Relaxed structures from a DFT study of P on Si's site at the C core of the basal 90° Shockley partial in SiC (P63mc)

They can include metastable forms and reference structures, such as a clean host or a free molecule. Learned potentials proposed many of the starting structures, and made any amorphous part.

The defect in the dipole's cell (C448PSi447, charge +1), relaxed in r2SCAN:
896
Lattice="19.5527 -20.1928 -1.5565 17.7566 20.1928 1.5522 0 0 12.3107" pbc="T T T"
Si 8.96 -2.411 -0.167
C 8.887 -5.504 -0.062
C 17.581 -17.965 -0.015
Si 19.37 -17.341 -0.01
C 19.456 -15.449 -0.011
Si 15.939 -14.795 -0.012
Si 21.243 -14.823 -0.012
C 15.97 -12.904 -0.011
C 21.284 -12.921 -0.013
Si 14.206 -12.275 -0.012
Si 19.512 -12.287 -0.012
Si 24.853 -12.311 -0.02
C 14.204 -10.4 -0.012
C 19.521 -10.395 -0.011
C 24.866 -10.4 -0.014
Si 12.429 -9.792 -0.014
Si 17.742 -9.765 -0.011
Si 23.084 -9.756 -0.012
Si 28.433 -9.761 -0.016
C 12.411 -7.915 -0.019
C 17.72 -7.872 -0.01
C 23.076 -7.845 -0.009
C 28.442 -7.833 -0.009
Si 8.882 -7.358 -0.036
Si 14.171 -7.283 -0.011
Si 19.49 -7.241 -0.009
Si 24.858 -7.198 -0.008
Si 30.234 -7.205 -0.017
C 14.127 -5.402 -0.008
C 19.435 -5.35 -0.007
C 24.829 -5.287 -0.003
C 30.261 -5.289 -0.021
Si 10.642 -4.895 -0.018
Si 5.406 -4.815 -0.022
Si 15.874 -4.748 -0.006
Si 21.201 -4.706 -0.008
Si 32.081 -4.689 -0.012
Si 26.618 -4.618 0.031
C 10.643 -3.058 -0.005
C 5.491 -2.925 -0.02
C 15.768 -2.854 0.002
C 21.083 -2.811 -0.011
C 32.164 -2.784 -0.017
Si 13.986 -2.254 0.003
Si 3.787 -2.24 0.009
Si 19.264 -2.197 -0.005
Si 24.641 -2.116 0.012
Si 30.375 -2.108 -0.029
C 13.77 -0.364 0.034
C 19.051 -0.312 -0.002
C 36.014 -0.303 -0.007
C 26.563 -2.684 0.091
C 4.055 -0.347 0.069
Si 5.921 0.242 0.113
Si 11.994 0.247 0.065
Si 27.169 0.537 0.371
P 9.414 0.203 1.217
C 8.066 -3.037 1.371
Si 25.078 0.534 1.404
C 9 2.042 1.402
C 20.234 -17.98 1.532
C 22.121 -15.466 1.528
C 16.807 -15.432 1.526
Si 23.919 -14.85 1.521
Si 18.584 -14.808 1.526
C 13.326 -12.882 1.528
C 18.624 -12.912 1.526
C 23.954 -12.941 1.521
Si 16.856 -12.281 1.526
Si 22.178 -12.295 1.525
C 11.549 -10.41 1.526
C 16.86 -10.397 1.527
C 22.191 -10.395 1.527
C 27.54 -10.411 1.522
Si 9.772 -9.809 1.524
Si 15.084 -9.776 1.527
Si 20.408 -9.762 1.528
Si 25.76 -9.755 1.525
C 9.764 -7.942 1.511
C 15.062 -7.891 1.526
C 20.391 -7.862 1.53
C 25.762 -7.833 1.529
Si 11.529 -7.329 1.526
Si 16.824 -7.256 1.529
Si 22.167 -7.226 1.53
Si 27.549 -7.188 1.534
C 6.254 -5.458 1.515
C 11.507 -5.463 1.53
C 16.77 -5.369 1.532
C 22.117 -5.331 1.532
C 27.557 -5.269 1.547
Si 8.025 -4.89 1.46
Si 13.24 -4.788 1.53
Si 18.526 -4.726 1.532
Si 23.891 -4.676 1.534
Si 29.384 -4.656 1.532
C 2.89 -2.871 1.54
C 13.158 -2.886 1.542
C 18.408 -2.832 1.535
C 23.774 -2.782 1.536
C 29.455 -2.759 1.533
Si 6.368 -2.363 1.524
Si 11.385 -2.327 1.525
Si 16.608 -2.216 1.542
Si 21.937 -2.175 1.533
Si 33.118 -2.173 1.527
C 1.348 -0.317 1.55
C 21.69 -0.292 1.531
C 33.362 -0.281 1.5
Si 19.892 0.329 1.541
Si 35.162 0.336 1.523
Si 29.926 0.394 1.524
C 3.356 2.193 1.549
C 19.724 2.221 1.542
Si 5.179 2.799 1.542
Si 10.784 2.761 1.515
Si 16.159 2.825 1.546
Si 21.47 2.865 1.54
Si 31.858 2.894 1.543
C 5.25 4.695 1.534
C 10.687 4.652 1.53
C 16.069 4.714 1.543
C 21.396 4.75 1.545
C 31.921 4.78 1.543
Si 7.055 5.305 1.508
Si 12.475 5.318 1.539
Si 17.841 5.357 1.543
Si 28.426 5.458 1.548
C 7.079 7.224 1.526
C 12.443 7.225 1.541
C 17.798 7.252 1.543
C 23.118 7.283 1.547
C 28.426 7.323 1.543
Si 10.655 7.855 1.538
Si 16.015 7.872 1.543
Si 21.342 7.887 1.544
Si 26.651 7.915 1.548
C 10.658 9.771 1.541
C 16.007 9.766 1.544
C 21.329 9.766 1.542
C 26.644 9.777 1.538
Si 14.23 10.403 1.543
Si 19.558 10.396 1.543
Si 24.867 10.381 1.54
C 14.252 12.309 1.546
C 19.572 12.287 1.544
C 24.865 12.251 1.535
Si 16.04 12.93 1.546
Si 21.346 12.897 1.541
C 16.096 14.824 1.548
C 21.389 14.781 1.542
Si 17.891 15.449 1.548
Si 27.661 -2.093 1.607
C 11.1 -0.387 1.597
C 16.384 -0.329 1.559
Si 3.151 0.303 1.565
Si 14.569 0.29 1.585
C 14.383 2.181 1.551
C 30.083 2.288 1.558
C 24.91 2.386 1.552
Si 26.662 2.991 1.602
C 26.665 4.847 1.574
Si 23.147 5.404 1.551
C 18.006 17.346 1.554
Si 16.256 17.994 1.551
C 6.762 -0.519 1.746
C 28.156 -0.239 1.737
C 8.289 -0.512 2.42
Si 8.815 -2.379 2.904
Si 8.882 -7.345 3.046
C 8.879 -5.48 3.021
Si 24.681 -2.12 3.045
C 24.408 -0.237 3.001
C 30.82 -0.249 3.014
Si 22.553 0.36 3.05
Si 7.932 2.713 2.987
C 7.96 4.629 3.02
C 17.576 -17.964 3.065
Si 19.367 -17.34 3.068
C 19.453 -15.448 3.066
Si 15.95 -14.782 3.066
Si 21.241 -14.822 3.065
C 15.977 -12.896 3.067
C 21.283 -12.921 3.064
Si 14.208 -12.277 3.068
Si 19.51 -12.287 3.066
Si 24.855 -12.312 3.057
C 14.207 -10.403 3.067
C 19.52 -10.395 3.067
C 24.868 -10.401 3.063
Si 12.432 -9.796 3.065
Si 17.741 -9.766 3.067
Si 23.084 -9.756 3.066
Si 28.433 -9.76 3.064
C 12.417 -7.925 3.06
C 17.719 -7.873 3.068
C 23.076 -7.846 3.068
C 28.442 -7.832 3.074
Si 14.173 -7.284 3.063
Si 19.489 -7.242 3.069
Si 24.858 -7.2 3.068
Si 30.235 -7.205 3.075
C 14.13 -5.403 3.064
C 19.433 -5.351 3.071
C 24.831 -5.29 3.069
C 30.263 -5.289 3.084
Si 5.407 -4.821 3.064
Si 10.62 -4.84 3.051
Si 15.873 -4.746 3.071
Si 21.198 -4.708 3.07
Si 32.088 -4.697 3.074
Si 26.621 -4.621 3.076
C 5.496 -2.939 3.07
C 10.578 -2.935 3.059
C 15.764 -2.851 3.077
C 21.077 -2.815 3.071
C 32.184 -2.802 3.078
C 26.571 -2.688 3.078
Si 3.783 -2.25 3.078
Si 13.977 -2.247 3.088
Si 19.262 -2.199 3.074
Si 30.413 -2.111 3.07
C 3.982 -0.351 3.104
C 13.679 -0.364 3.135
C 19.041 -0.314 3.073
C 36.004 -0.302 3.074
Si 5.769 0.241 3.139
Si 0.505 0.321 3.092
Si 17.245 0.313 3.086
Si 32.564 0.361 3.051
C 6.072 2.128 3.064
C 11.666 2.125 3.091
C 17.07 2.205 3.083
C 22.353 2.247 3.082
C 32.711 2.255 3.076
C 27.527 2.377 3.148
Si 2.487 2.832 3.091
Si 13.463 2.789 3.092
Si 18.827 2.845 3.079
Si 24.071 2.929 3.101
Si 34.485 2.871 3.076
Si 29.277 2.999 3.093
C 13.378 4.683 3.081
C 18.741 4.731 3.081
C 24.03 4.801 3.101
C 29.3 4.851 3.083
Si 9.762 5.279 3.066
Si 15.161 5.339 3.083
Si 20.502 5.374 3.083
Si 25.783 5.444 3.107
Si 31.07 5.436 3.081
C 9.759 7.204 3.074
C 15.123 7.24 3.082
C 20.463 7.263 3.082
C 25.77 7.312 3.091
Si 7.979 7.863 3.069
Si 13.335 7.862 3.082
Si 18.684 7.879 3.082
Si 23.994 7.903 3.086
Si 29.31 7.918 3.082
C 13.332 9.767 3.082
C 18.672 9.766 3.082
C 23.983 9.77 3.08
Si 11.554 10.42 3.081
Si 16.899 10.4 3.082
Si 22.21 10.389 3.081
C 11.569 12.343 3.085
C 16.919 12.298 3.084
C 22.216 12.27 3.08
Si 18.699 12.918 3.083
Si 23.988 12.864 3.073
Si 13.367 12.952 3.084
C 18.754 14.808 3.086
C 13.412 14.851 3.085
Si 20.537 15.426 3.083
Si 15.222 15.467 3.087
C 15.33 17.366 3.088
Si 18.91 17.979 3.093
Si 11.814 0.233 3.212
Si 27.875 0.564 3.443
Si 8.352 0.225 4.307
C 8.059 -3 4.493
Si 29.97 0.54 4.472
C 8.802 2.081 4.504
C 20.233 -17.978 4.605
Si 22.037 -17.359 4.609
C 22.121 -15.465 4.602
C 16.805 -15.434 4.605
Si 18.584 -14.809 4.606
Si 23.919 -14.848 4.596
C 13.323 -12.889 4.607
C 18.623 -12.913 4.605
C 23.955 -12.939 4.596
Si 16.857 -12.281 4.606
Si 22.178 -12.295 4.602
C 11.55 -10.41 4.603
C 16.86 -10.396 4.607
C 22.191 -10.395 4.604
C 27.539 -10.412 4.599
Si 9.773 -9.81 4.599
Si 15.084 -9.774 4.605
Si 20.409 -9.761 4.605
Si 25.76 -9.754 4.603
C 9.766 -7.945 4.584
C 15.061 -7.889 4.604
C 20.392 -7.86 4.607
C 25.761 -7.831 4.608
Si 11.528 -7.325 4.59
Si 16.824 -7.256 4.607
Si 22.169 -7.223 4.607
Si 27.544 -7.178 4.613
C 6.258 -5.46 4.596
C 11.507 -5.457 4.584
C 16.769 -5.369 4.609
C 22.124 -5.325 4.609
C 27.534 -5.245 4.625
Si 8.02 -4.871 4.555
Si 13.249 -4.799 4.605
Si 18.525 -4.726 4.61
Si 23.903 -4.669 4.607
Si 29.339 -4.604 4.609
C 2.893 -2.865 4.62
C 13.181 -2.917 4.615
C 18.407 -2.833 4.613
C 23.807 -2.766 4.599
C 29.337 -2.631 4.605
Si 11.419 -2.365 4.633
Si 6.375 -2.302 4.605
Si 16.609 -2.217 4.617
Si 21.948 -2.173 4.603
Si 33.128 -2.174 4.608
C 1.366 -0.317 4.638
C 16.397 -0.33 4.622
C 21.69 -0.293 4.58
C 33.363 -0.282 4.606
Si 14.59 0.289 4.641
Si 19.89 0.328 4.602
Si 35.16 0.337 4.616
Si 25.118 0.387 4.6
C 3.371 2.187 4.632
C 14.398 2.181 4.624
C 19.719 2.22 4.617
C 24.957 2.285 4.633
C 30.141 2.391 4.621
Si 10.69 2.695 4.604
Si 5.2 2.783 4.628
Si 16.165 2.827 4.622
Si 21.463 2.865 4.618
Si 31.892 2.937 4.617
C 10.657 4.621 4.611
C 5.258 4.685 4.614
C 16.072 4.715 4.62
C 21.393 4.751 4.621
C 26.662 4.834 4.649
C 31.941 4.809 4.618
Si 7.063 5.292 4.589
Si 12.456 5.3 4.618
Si 17.842 5.358 4.62
Si 23.141 5.416 4.627
Si 28.426 5.447 4.631
C 7.082 7.217 4.603
C 12.437 7.216 4.618
C 17.8 7.252 4.621
C 23.114 7.291 4.624
C 28.426 7.316 4.623
Si 10.654 7.856 4.615
Si 16.015 7.872 4.62
Si 21.34 7.89 4.622
Si 26.651 7.913 4.626
C 10.658 9.772 4.618
C 16.007 9.766 4.621
C 21.327 9.767 4.62
C 26.643 9.775 4.616
Si 14.23 10.406 4.621
Si 19.557 10.396 4.621
Si 24.868 10.383 4.617
C 14.251 12.312 4.623
C 19.571 12.287 4.622
C 24.867 12.255 4.612
Si 16.04 12.931 4.623
Si 21.345 12.896 4.62
C 16.096 14.825 4.625
C 21.388 14.779 4.621
Si 17.891 15.451 4.626
C 18.006 17.35 4.631
Si 16.253 17.995 4.629
Si 27.379 -2.064 4.674
C 6.611 -0.403 4.672
Si 3.183 0.297 4.663
Si 26.669 2.972 4.676
C 11.023 -0.533 4.843
C 26.893 -0.233 4.799
C 9.487 -0.556 5.515
Si 8.976 -2.388 5.973
C 17.581 -17.965 6.14
Si 19.371 -17.342 6.145
C 19.456 -15.449 6.144
Si 15.939 -14.795 6.144
Si 21.243 -14.823 6.143
C 15.97 -12.904 6.144
C 21.285 -12.921 6.142
Si 14.206 -12.275 6.144
Si 19.512 -12.287 6.143
Si 24.853 -12.31 6.135
C 14.205 -10.4 6.143
C 19.521 -10.395 6.144
C 24.866 -10.4 6.141
Si 12.429 -9.791 6.142
Si 17.742 -9.765 6.144
Si 23.084 -9.755 6.143
Si 28.433 -9.761 6.14
C 12.411 -7.915 6.137
C 17.719 -7.872 6.145
C 23.076 -7.845 6.146
C 28.442 -7.833 6.147
Si 8.882 -7.355 6.12
Si 14.171 -7.283 6.144
Si 19.489 -7.241 6.146
Si 24.858 -7.198 6.147
Si 30.234 -7.205 6.138
C 8.889 -5.502 6.092
C 14.129 -5.404 6.148
C 19.434 -5.35 6.148
C 30.261 -5.289 6.134
Si 10.644 -4.889 6.138
Si 5.408 -4.814 6.133
Si 15.874 -4.748 6.15
Si 21.2 -4.706 6.147
Si 32.081 -4.689 6.144
C 10.653 -3.055 6.148
C 5.495 -2.924 6.135
C 21.083 -2.811 6.145
C 32.164 -2.784 6.138
Si 30.375 -2.108 6.126
C 24.231 -0.261 6.104
C 36.015 -0.303 6.148
C 30.643 -0.216 6.079
Si 22.488 0.351 6.13
Si 32.497 0.371 6.124
C 11.69 2.122 6.144
Si 7.952 2.726 6.096
C 7.961 4.643 6.125
Si 9.761 5.287 6.146
Si 7.979 7.863 6.146
C 24.828 -5.286 6.152
Si 26.618 -4.618 6.186
C 15.772 -2.856 6.157
C 26.563 -2.684 6.247
Si 13.99 -2.254 6.161
Si 3.791 -2.239 6.164
Si 19.264 -2.198 6.15
Si 24.64 -2.116 6.168
C 13.781 -0.365 6.184
C 4.065 -0.346 6.221
C 19.05 -0.312 6.153
Si 11.994 0.232 6.234
Si 0.501 0.323 6.165
Si 17.237 0.312 6.166
C 6.103 2.138 6.181
C 17.067 2.204 6.163
C 22.345 2.246 6.152
C 32.7 2.257 6.155
C 27.514 2.354 6.227
Si 13.469 2.798 6.155
Si 18.826 2.841 6.159
Si 24.065 2.934 6.155
Si 29.268 2.947 6.176
Si 34.482 2.868 6.157
C 13.383 4.689 6.156
C 18.741 4.729 6.16
C 24.027 4.803 6.159
C 29.293 4.82 6.169
Si 15.163 5.341 6.157
Si 20.502 5.373 6.161
Si 25.782 5.442 6.181
Si 31.063 5.425 6.159
C 9.76 7.21 6.152
C 15.124 7.241 6.158
C 20.463 7.262 6.161
C 25.769 7.31 6.167
Si 13.336 7.862 6.156
Si 18.684 7.879 6.16
Si 23.994 7.902 6.163
Si 29.31 7.919 6.16
C 13.334 9.765 6.158
C 18.672 9.766 6.16
C 23.983 9.77 6.157
Si 11.556 10.415 6.158
Si 16.899 10.4 6.16
Si 22.211 10.389 6.158
C 11.574 12.331 6.163
C 16.919 12.298 6.162
C 22.217 12.271 6.157
Si 13.369 12.949 6.164
Si 18.699 12.918 6.161
Si 23.99 12.864 6.152
C 13.418 14.848 6.167
C 18.754 14.809 6.163
Si 20.538 15.429 6.162
Si 15.225 15.466 6.165
C 15.336 17.364 6.168
Si 18.913 17.98 6.173
Si 5.94 0.243 6.272
Si 27.169 0.537 6.526
Si 9.406 0.207 7.364
C 8.073 -3.028 7.517
Si 8.028 -4.88 7.612
Si 25.078 0.534 7.559
C 8.969 2.094 7.57
C 20.234 -17.98 7.687
C 22.122 -15.467 7.684
C 16.807 -15.432 7.682
Si 23.92 -14.851 7.676
Si 18.584 -14.808 7.682
C 13.326 -12.882 7.683
C 18.624 -12.912 7.682
C 23.955 -12.941 7.676
Si 16.856 -12.281 7.682
Si 22.178 -12.295 7.68
C 11.549 -10.409 7.682
C 16.86 -10.397 7.682
C 22.191 -10.395 7.682
C 27.54 -10.411 7.678
Si 9.772 -9.808 7.679
Si 15.084 -9.776 7.683
Si 20.408 -9.762 7.683
Si 25.76 -9.755 7.68
C 9.764 -7.941 7.666
C 15.062 -7.892 7.682
C 20.39 -7.862 7.685
C 25.762 -7.833 7.685
Si 11.529 -7.327 7.681
Si 16.824 -7.256 7.685
Si 22.167 -7.226 7.685
Si 27.549 -7.188 7.69
C 6.257 -5.455 7.67
C 11.508 -5.463 7.685
C 16.77 -5.37 7.688
C 22.117 -5.331 7.687
C 27.557 -5.269 7.702
Si 13.242 -4.788 7.686
Si 18.526 -4.726 7.688
Si 23.891 -4.676 7.689
Si 29.384 -4.656 7.688
C 2.891 -2.871 7.694
C 13.166 -2.895 7.699
C 18.409 -2.832 7.691
C 23.773 -2.782 7.691
C 29.455 -2.759 7.688
Si 6.373 -2.359 7.681
Si 11.398 -2.312 7.684
Si 16.609 -2.216 7.699
Si 21.937 -2.175 7.689
Si 33.118 -2.173 7.682
C 1.349 -0.317 7.703
C 16.386 -0.33 7.716
C 21.689 -0.293 7.686
C 33.363 -0.28 7.655
Si 3.155 0.302 7.718
Si 14.569 0.287 7.74
Si 19.891 0.328 7.696
Si 35.163 0.336 7.678
Si 29.926 0.394 7.679
C 3.357 2.193 7.704
C 14.381 2.179 7.707
C 19.724 2.221 7.697
C 30.084 2.288 7.713
C 24.91 2.386 7.707
Si 5.181 2.797 7.698
Si 10.753 2.762 7.671
Si 16.156 2.824 7.702
Si 21.469 2.865 7.695
Si 31.858 2.894 7.699
C 5.251 4.695 7.69
C 10.689 4.661 7.686
C 16.068 4.713 7.698
C 21.396 4.75 7.7
C 26.665 4.847 7.729
C 31.921 4.78 7.698
Si 7.056 5.308 7.665
Si 12.472 5.319 7.695
Si 17.84 5.356 7.698
Si 23.147 5.404 7.706
Si 28.426 5.458 7.703
C 7.079 7.227 7.682
C 12.444 7.227 7.696
C 17.798 7.251 7.698
C 23.118 7.283 7.702
C 28.426 7.323 7.698
Si 10.656 7.856 7.693
Si 16.014 7.872 7.698
Si 21.342 7.887 7.699
Si 26.651 7.915 7.703
C 10.658 9.772 7.697
C 16.007 9.765 7.699
C 21.329 9.766 7.697
C 26.644 9.777 7.694
Si 14.23 10.404 7.699
Si 19.558 10.396 7.698
Si 24.867 10.382 7.695
C 14.252 12.309 7.702
C 19.572 12.288 7.699
C 24.866 12.252 7.69
Si 16.04 12.93 7.701
Si 21.347 12.898 7.697
C 16.097 14.824 7.704
C 21.39 14.782 7.697
Si 17.892 15.45 7.704
C 18.007 17.346 7.709
Si 16.257 17.995 7.706
Si 27.661 -2.093 7.763
C 11.153 -0.421 7.752
Si 26.662 2.991 7.758
C 6.752 -0.524 7.916
C 28.156 -0.239 7.893
C 8.287 -0.531 8.638
Si 8.811 -2.362 9.059
Si 7.94 2.719 9.125
C 17.576 -17.964 9.22
Si 19.367 -17.341 9.223
C 19.454 -15.448 9.221
Si 15.95 -14.782 9.222
Si 21.241 -14.822 9.22
C 15.977 -12.896 9.222
C 21.283 -12.921 9.219
Si 14.208 -12.277 9.223
Si 19.511 -12.287 9.221
Si 24.855 -12.313 9.214
C 14.207 -10.403 9.222
C 19.52 -10.395 9.222
C 24.868 -10.402 9.219
Si 12.432 -9.796 9.22
Si 17.741 -9.766 9.222
Si 23.084 -9.757 9.221
Si 28.433 -9.76 9.22
C 12.417 -7.925 9.215
C 17.719 -7.873 9.224
C 23.076 -7.846 9.223
C 28.442 -7.832 9.229
Si 8.882 -7.342 9.201
Si 14.173 -7.284 9.219
Si 19.488 -7.242 9.224
Si 24.858 -7.2 9.224
Si 30.235 -7.205 9.231
C 8.878 -5.477 9.176
C 14.131 -5.404 9.222
C 19.433 -5.352 9.227
C 24.831 -5.29 9.225
C 30.263 -5.289 9.239
Si 5.408 -4.82 9.219
Si 10.618 -4.834 9.205
Si 15.873 -4.746 9.227
Si 21.198 -4.708 9.226
Si 32.088 -4.697 9.229
Si 26.621 -4.621 9.231
C 5.498 -2.94 9.227
C 10.576 -2.935 9.214
C 15.765 -2.851 9.236
C 21.077 -2.816 9.227
C 32.184 -2.802 9.233
C 26.571 -2.688 9.234
Si 3.784 -2.249 9.234
Si 13.977 -2.247 9.243
Si 19.262 -2.199 9.23
Si 24.681 -2.12 9.2
Si 30.413 -2.111 9.225
C 19.041 -0.315 9.229
C 36.004 -0.302 9.229
C 24.408 -0.237 9.157
C 30.821 -0.249 9.17
Si 0.505 0.321 9.246
Si 17.245 0.312 9.243
Si 22.552 0.36 9.205
Si 32.564 0.361 9.207
C 6.071 2.13 9.221
C 11.662 2.123 9.243
C 17.07 2.205 9.238
C 22.353 2.247 9.237
C 32.712 2.255 9.231
Si 2.487 2.831 9.246
Si 13.458 2.787 9.245
Si 18.827 2.844 9.234
Si 34.486 2.871 9.231
Si 29.277 2.999 9.248
C 7.957 4.638 9.183
C 13.378 4.682 9.236
C 18.741 4.731 9.236
C 29.3 4.851 9.238
Si 9.76 5.282 9.219
Si 15.16 5.338 9.237
Si 20.502 5.374 9.238
Si 31.07 5.436 9.237
C 9.759 7.207 9.23
C 15.123 7.24 9.237
C 20.463 7.263 9.238
C 25.769 7.311 9.246
Si 7.979 7.863 9.225
Si 13.335 7.863 9.237
Si 18.684 7.879 9.237
Si 23.994 7.903 9.241
Si 29.31 7.918 9.238
C 13.332 9.768 9.238
C 18.672 9.766 9.237
C 23.983 9.771 9.235
Si 11.554 10.42 9.237
Si 16.899 10.4 9.238
Si 22.211 10.39 9.236
C 11.569 12.343 9.24
C 16.919 12.298 9.239
C 22.217 12.271 9.235
Si 18.7 12.918 9.239
Si 23.989 12.867 9.228
Si 13.367 12.952 9.239
C 18.754 14.808 9.241
C 13.412 14.851 9.24
Si 20.538 15.427 9.239
Si 15.222 15.467 9.242
C 15.33 17.366 9.243
Si 18.912 17.979 9.248
C 3.974 -0.35 9.262
C 13.689 -0.364 9.301
Si 5.761 0.241 9.296
Si 11.816 0.229 9.342
C 27.527 2.377 9.304
Si 24.071 2.929 9.257
C 24.03 4.801 9.256
Si 25.783 5.444 9.262
Si 27.875 0.564 9.599
Si 8.325 0.218 10.455
Si 29.97 0.54 10.628
C 9.765 -7.944 10.739
Si 11.528 -7.325 10.745
C 11.505 -5.457 10.739
Si 8.02 -4.87 10.711
C 8.06 -2.998 10.654
C 21.69 -0.293 10.736
C 8.8 2.073 10.659
Si 7.064 5.29 10.744
C 20.233 -17.978 10.761
Si 22.036 -17.358 10.764
C 22.12 -15.465 10.758
C 16.805 -15.434 10.761
Si 18.583 -14.809 10.761
Si 23.918 -14.849 10.751
C 13.323 -12.889 10.762
C 18.623 -12.913 10.761
C 23.954 -12.94 10.752
Si 16.856 -12.281 10.762
Si 22.178 -12.295 10.757
C 11.55 -10.409 10.759
C 16.859 -10.396 10.762
C 22.191 -10.395 10.76
C 27.539 -10.413 10.755
Si 9.773 -9.81 10.754
Si 15.084 -9.774 10.761
Si 20.409 -9.761 10.761
Si 25.76 -9.754 10.758
C 15.061 -7.889 10.76
C 20.392 -7.86 10.763
C 25.761 -7.831 10.763
Si 16.824 -7.256 10.762
Si 22.17 -7.223 10.763
Si 27.544 -7.179 10.768
C 6.258 -5.459 10.752
C 16.769 -5.369 10.766
C 22.124 -5.325 10.764
C 27.534 -5.245 10.781
Si 13.246 -4.798 10.76
Si 18.525 -4.726 10.766
Si 23.903 -4.669 10.762
Si 29.339 -4.604 10.764
C 2.893 -2.865 10.775
C 13.173 -2.912 10.772
C 18.407 -2.833 10.769
C 23.807 -2.766 10.754
C 29.337 -2.631 10.76
Si 11.407 -2.367 10.786
Si 6.372 -2.3 10.761
Si 16.609 -2.216 10.774
Si 21.948 -2.173 10.759
Si 33.128 -2.174 10.764
Si 27.379 -2.064 10.829
C 6.589 -0.402 10.839
C 1.362 -0.317 10.795
C 16.398 -0.33 10.782
C 33.363 -0.282 10.761
Si 3.178 0.297 10.818
Si 14.593 0.291 10.798
Si 19.89 0.328 10.758
Si 35.16 0.337 10.771
Si 25.118 0.387 10.755
C 3.37 2.187 10.788
C 14.4 2.182 10.778
C 19.719 2.221 10.772
C 24.957 2.285 10.788
C 30.141 2.391 10.777
Si 10.689 2.694 10.751
Si 5.199 2.783 10.779
Si 16.166 2.827 10.776
Si 21.463 2.865 10.773
Si 31.892 2.937 10.772
Si 26.669 2.973 10.831
C 10.657 4.62 10.765
C 5.258 4.685 10.771
C 16.073 4.715 10.775
C 21.393 4.751 10.776
C 26.662 4.834 10.804
C 31.941 4.809 10.774
Si 12.456 5.3 10.771
Si 17.843 5.358 10.775
Si 23.141 5.416 10.782
Si 28.426 5.447 10.787
C 7.083 7.215 10.762
C 12.436 7.216 10.773
C 17.8 7.252 10.776
C 23.114 7.291 10.779
C 28.426 7.316 10.779
Si 10.654 7.856 10.77
Si 16.016 7.873 10.775
Si 21.34 7.89 10.777
Si 26.651 7.914 10.782
C 10.658 9.771 10.774
C 16.007 9.766 10.776
C 21.327 9.768 10.775
C 26.643 9.775 10.771
Si 14.23 10.406 10.776
Si 19.557 10.397 10.776
Si 24.868 10.384 10.772
C 14.251 12.312 10.778
C 19.571 12.287 10.777
C 24.867 12.256 10.767
Si 16.041 12.931 10.778
Si 21.346 12.897 10.775
C 16.096 14.825 10.78
C 21.389 14.779 10.776
Si 17.891 15.451 10.78
C 18.006 17.35 10.786
Si 16.254 17.995 10.784
C 10.994 -0.532 11.02
C 26.893 -0.233 10.954
C 9.464 -0.548 11.721
C 30.643 -0.216 12.234
Si 7.947 2.712 12.232
C 24.232 -0.261 12.259
Si 0.5 0.323 12.321
Si 17.24 0.313 12.323
Si 22.488 0.351 12.285
Si 32.497 0.371 12.279
C 6.102 2.136 12.339
C 11.7 2.127 12.294
C 17.068 2.205 12.318
C 22.345 2.246 12.307
C 32.7 2.257 12.31
Si 13.479 2.803 12.307
Si 18.827 2.842 12.315
Si 24.065 2.934 12.31
Si 29.268 2.947 12.331
Si 34.482 2.868 12.313
C 7.965 4.629 12.287
C 13.384 4.691 12.311
C 18.741 4.729 12.315
C 24.027 4.803 12.314
C 29.293 4.82 12.324
Si 9.762 5.283 12.299
Si 15.165 5.343 12.312
Si 20.502 5.373 12.316
Si 25.782 5.442 12.336
Si 31.063 5.425 12.315
C 9.76 7.207 12.308
C 15.125 7.242 12.313
C 20.463 7.262 12.316
C 25.769 7.31 12.323
Si 7.979 7.862 12.302
Si 13.336 7.861 12.311
Si 18.684 7.879 12.315
Si 23.994 7.902 12.318
Si 29.31 7.919 12.315
C 13.334 9.765 12.313
C 18.672 9.766 12.315
C 23.983 9.77 12.312
Si 11.556 10.415 12.314
Si 16.899 10.4 12.315
Si 22.211 10.389 12.313
C 11.575 12.331 12.318
C 16.919 12.298 12.317
C 22.217 12.271 12.313
Si 13.369 12.949 12.319
Si 18.699 12.918 12.316
Si 23.991 12.864 12.307
C 13.418 14.848 12.322
C 18.754 14.809 12.318
Si 20.538 15.429 12.317
Si 15.225 15.466 12.321
C 15.336 17.364 12.323
Si 18.913 17.979 12.328
C 27.514 2.354 12.383
